Relaxed point defects in Ca16Sb2Si3Te7 (P1)

Each is one defect in a periodic cell, named by the atoms that it adds and removes. Nearby atoms may have rearranged, and its site needn't be the most stable one. Unless it was free, the lattice is the bulk crystal's, which may come from another functional.

One Te vacancy (Ca48Sb6Si9Te20), relaxed in r2SCAN+rVV10:
83
Lattice="9.278 -9.28 -0.0027 18.5372 -9.2734 -9.4695 0.0169 18.5516 9.4672" pbc="T T T"
Ca 21.369 -13.343 -7.56
Ca 24.793 -14.544 -7.54
Si 27.731 -13.903 -7.137
Ca 17.852 -11.07 -6.674
Ca 19.178 -7.481 -6.708
Te 20.8 -10.35 -5.995
Te 16.219 -8.262 -6.002
Ca 23.759 -11.037 -5.212
Ca 13.27 -7.494 -5.237
Ca 22.569 -7.515 -5.229
Si 13.871 -4.621 -4.756
Ca 16.751 -5.224 -4.419
Ca 20.247 -4.102 -4.379
Ca 10.981 -4.047 -4.392
Te 19.526 -6.999 -3.551
Te 17.503 -2.319 -3.562
Te 17.486 -11.594 -3.533
Ca 20.293 -0.645 -2.992
Ca 16.701 -8.659 -2.881
Ca 11.036 -0.649 -2.872
Ca 16.709 0.627 -2.878
Si 13.867 -9.299 -2.463
Si 13.876 -0.023 -2.449
Ca 5.191 -2.905 -2.059
Ca 14.453 -2.913 -2.056
Ca 23.746 -2.901 -2.116
Ca 13.26 -6.414 -2.002
Ca 22.53 -6.416 -1.991
Te 6.944 -5.712 -1.255
Te 16.226 -5.702 -1.256
Te 20.803 -3.555 -1.25
Te 16.215 3.578 -1.264
Te 11.508 -3.552 -1.246
Ca 9.929 -6.295 -0.396
Ca 17.847 -3.031 -0.392
Ca 9.928 2.993 -0.385
Ca 19.198 2.992 -0.393
Ca 17.829 6.249 -0.394
Ca 8.549 -3.033 -0.343
Sb 18.439 -0.015 -0.073
Sb 27.73 -0.015 -0.062
Sb 9.202 -0.017 -0.007
Ca 2.93 -0.621 0.318
Ca 21.464 -0.606 0.273
Ca 6.164 0.655 0.328
Ca 15.42 0.667 0.307
Ca 24.709 0.673 0.306
Ca 12.196 -0.628 0.37
Te 5.625 -2.326 1.104
Te 14.853 -2.319 1.129
Sb 3.517 2.29 1.123
Sb 12.777 2.299 1.148
Sb 22.062 2.307 1.115
Te 14.888 6.968 1.089
Ca 12.109 -4.114 1.909
Ca 6.254 4.001 1.917
Ca 15.533 4.012 1.915
Ca 12.104 5.225 1.91
Si 18.457 4.645 2.311
Si 9.171 4.664 2.306
Ca 19.177 1.794 2.75
Ca 9.92 1.852 2.766
Ca 8.529 7.489 2.808
Ca 8.831 -1.747 2.855
Te 6.978 1.007 3.473
Te 16.214 1.019 3.46
Te 11.501 8.213 3.451
Ca 13.294 1.845 4.248
Ca 4.916 7.589 4.206
Ca 14.437 7.553 4.273
Si 4.592 4.665 4.689
Si 13.886 4.687 4.71
Ca 7.486 4.065 5.039
Ca 7.492 13.341 5.045
Ca 10.987 5.245 5.076
Te 8.218 6.956 5.927
Te 0.998 11.596 5.897
Te 10.267 11.586 5.897
Ca 11.034 8.645 6.57
Ca 7.429 9.889 6.563
Si 4.569 9.262 6.946
Ca 3.986 12.157 7.474
Te 2.254 15.009 8.219
